Relaxed point defects in Ti8C3N2 (C2/m)

Each is one defect in a periodic cell, named by the atoms that it adds and removes. Nearby atoms may have rearranged, and its site needn't be the most stable one. Unless it was free, the lattice is the bulk crystal's, which may come from another functional.

One interstitial Fe atom (C15FeN10Ti40), relaxed in PBEsol with the lattice free:
66
Lattice="7.0124 3.0579 -4.8881 -8.7011 -0.0029 -4.985 -5.2073 9.0214 -0.0808" pbc="T T T"
Ti -5.994 10.649 -8.682
Ti -3.388 3.056 -8.62
Ti -0.805 4.498 -8.579
Ti -3.455 6.05 -8.568
Ti -6.066 7.498 -8.61
Ti -3.319 9.078 -8.645
N -5.1 9.074 -7.59
C -7.75 10.574 -7.551
N -5.184 3.022 -7.478
N 0.066 6.048 -7.461
C -2.541 7.544 -7.46
N 0.083 3.056 -7.385
C -2.559 4.565 -7.439
N -5.176 6.051 -7.409
C -7.829 7.607 -7.392
C -2.509 10.572 -7.375
Ti -9.832 7.394 -6.481
Ti -6.73 9.202 -6.394
Ti -4.262 1.545 -6.277
Ti -6.901 3.026 -6.34
Ti -1.731 3.062 -6.253
Ti -4.299 4.476 -6.29
Ti 0.95 4.602 -6.259
Ti -1.658 6.049 -6.327
Ti -6.986 6.067 -6.274
Ti -4.279 7.614 -6.328
Ti -4.255 10.524 -6.329
Ti 3.563 3.08 -6.181
Ti 0.959 7.472 -6.242
Ti -1.722 9.023 -6.219
Fe -8.4 8.28 -5.39
C -8.684 0.016 -4.99
C -3.447 2.994 -4.993
C -8.665 6.11 -5.019
C -3.459 9.06 -5.005
C 1.801 6.04 -4.928
Ti -2.656 7.561 -3.758
Ti -2.622 1.495 -3.675
Ti -5.158 2.974 -3.711
Ti -2.619 4.401 -3.677
Ti -7.811 4.562 -3.695
Ti 0.079 6.036 -3.684
Ti -10.355 8.986 -3.717
Ti -5.151 9.023 -3.722
Ti -2.597 10.498 -3.699
Ti -0.005 3.019 -3.599
Ti 2.632 4.602 -3.612
Ti -5.233 5.985 -3.637
Ti 0.031 9.028 -3.604
Ti -7.739 7.448 -3.512
N -1.781 5.937 -2.674
N -1.749 9.041 -2.583
C -4.323 1.473 -2.5
C 0.884 1.535 -2.473
N -1.716 3 -2.457
C -4.343 4.479 -2.53
C 0.899 4.526 -2.476
C -4.338 7.499 -2.546
N -6.918 9.029 -2.514
N -6.907 5.955 -2.418
Ti -3.468 5.979 -1.43
Ti -3.514 9.041 -1.38
Ti -0.835 1.468 -1.317
Ti -3.504 2.994 -1.317
Ti -0.84 4.586 -1.344
Ti -6.018 7.561 -1.342
